Relaxed structures from a DFT study of gaseous Pd(allyl)(OH); name: (allyl)(hydroxo)palladium

They can include metastable forms and fragments. An ion may have rearranged or come apart. Learned potentials proposed many of the starting structures.

The neutral form of Pd(allyl)(OH) (3 C, 6 H, 1 O and 1 Pd atoms, singlet), relaxed in ωB97X-D3(BJ):
11
pbc="F F F"
Pd -0.55 -0.841 0.094
C 0.106 1 0.717
C 0.099 0.971 -0.708
C 0.848 -0.043 -1.31
H -0.626 1.608 1.237
H 1.03 0.819 1.258
H -0.665 1.503 -1.265
H 1.791 -0.367 -0.88
H 0.706 -0.26 -2.363
O -1.59 -2.029 1.218
H -1.149 -2.361 2.004

The cation of Pd(allyl)(OH) (3 C, 6 H, 1 O and 1 Pd atoms, charge +1, doublet), relaxed in ωB97X-D3(BJ):
11
pbc="F F F"
Pd -0.65 -0.627 0.428
C 1.159 0.505 0.649
C 0.35 1.195 -0.265
C -0.093 0.434 -1.355
H 1.328 0.902 1.644
H 1.854 -0.256 0.297
H -0.143 2.122 0.011
H 0.551 -0.331 -1.786
H -0.926 0.773 -1.962
O -1.794 -1.882 1.199
H -1.637 -2.835 1.141

The anion of Pd(allyl)(OH) (3 C, 6 H, 1 O and 1 Pd atoms, charge -1, doublet), relaxed in ωB97X-D3(BJ):
11
pbc="F F F"
Pd -0.654 -0.825 0.246
C 0.157 1.306 0.629
C 0.109 0.877 -0.712
C 0.869 -0.191 -1.242
H -0.512 2.09 0.964
H 1.03 1.115 1.245
H -0.651 1.322 -1.354
H 1.821 -0.463 -0.795
H 0.746 -0.454 -2.287
O -1.718 -2.243 1.277
H -1.198 -2.534 2.03
